Relaxed surfaces of Cd2SeS (P-4m2)

Miller indices refer to the conventional cell with roughly a = 4.2 Å, c = 6.0 Å. A slab's termination, or an adsorbate's site, needn't be the most stable one. Unless it was free, the lattice is the bulk crystal's, which may come from another functional.

A (112) slab (14 Cd, 7 S and 7 Se atoms), relaxed in PBEsol:
28
Lattice="5.9536 0 0 0 8.4164 0 0 0 27.1083" pbc="T T F"
Se 0.07 4.246 6.99
S 0.015 8.357 7.153
Cd 4.892 2.069 7.716
Cd 4.742 6.323 7.779
Cd 1.435 8.345 9.213
Cd 1.358 4.256 9.264
Se 2.891 2.112 9.352
S 2.889 6.282 9.411
Se 5.908 0.002 11.429
S 5.89 4.189 11.406
Cd 4.381 2.141 11.519
Cd 4.418 6.257 11.454
Cd 1.392 4.14 13.482
Cd 1.392 0.052 13.626
S 2.893 2.096 13.554
Se 2.878 6.304 13.554
Cd 4.381 2.051 15.59
S 5.89 0.003 15.703
Se 5.908 4.19 15.679
Cd 4.418 6.351 15.655
S 2.889 6.326 17.698
Se 2.891 2.079 17.756
Cd 1.358 8.352 17.844
Cd 1.435 4.263 17.896
Cd 4.742 6.286 19.329
Cd 4.892 2.123 19.392
S 0.015 4.251 19.955
Se 0.07 8.362 20.118

A (100) slab (8 Cd, 4 S and 4 Se atoms), relaxed in PBEsol with the first 8 atoms held:
16
Lattice="4.2099 0 0 0 5.949 0 0 0 29.1145" pbc="T T F"
Se 0 0 11.4
Cd 2.105 1.561 11.4
S 2.105 2.974 13.505
Cd 0 4.388 13.505
Se 0 0 15.61
Cd 2.105 1.561 15.61
S 2.105 2.974 17.715
Cd 0 4.388 17.715
Se 0 5.864 6.97
Cd 2.105 1.146 7.754
Cd 0 4.472 9.179
S 2.105 3.039 9.347
Se 0 0.023 19.814
Cd 2.105 1.593 19.869
Cd 0 4.009 21.492
S 2.105 2.873 22.027

A (110) slab (10 Cd, 5 S and 5 Se atoms), relaxed in PBEsol:
20
Lattice="5.949 0 0 0 5.9536 0 0 0 29.2641" pbc="T T F"
Cd 4.502 1.417 8.479
Se 0.22 3.193 8.537
S 2.812 5.783 8.721
Cd 1.545 1.536 10.151
Cd 4.419 4.404 10.156
Se 5.932 0.026 11.638
S 2.994 2.961 11.675
Cd 1.564 4.486 13.111
Cd 4.398 1.485 13.177
Se 0 3.015 14.632
S 2.974 5.943 14.632
Cd 1.551 1.485 16.087
Cd 4.385 4.486 16.154
Se 0.017 0.026 17.626
S 2.955 2.961 17.589
Cd 4.404 1.536 19.113
Cd 1.53 4.404 19.109
S 3.137 5.783 20.544
Se 5.729 3.193 20.727
Cd 1.447 1.417 20.785
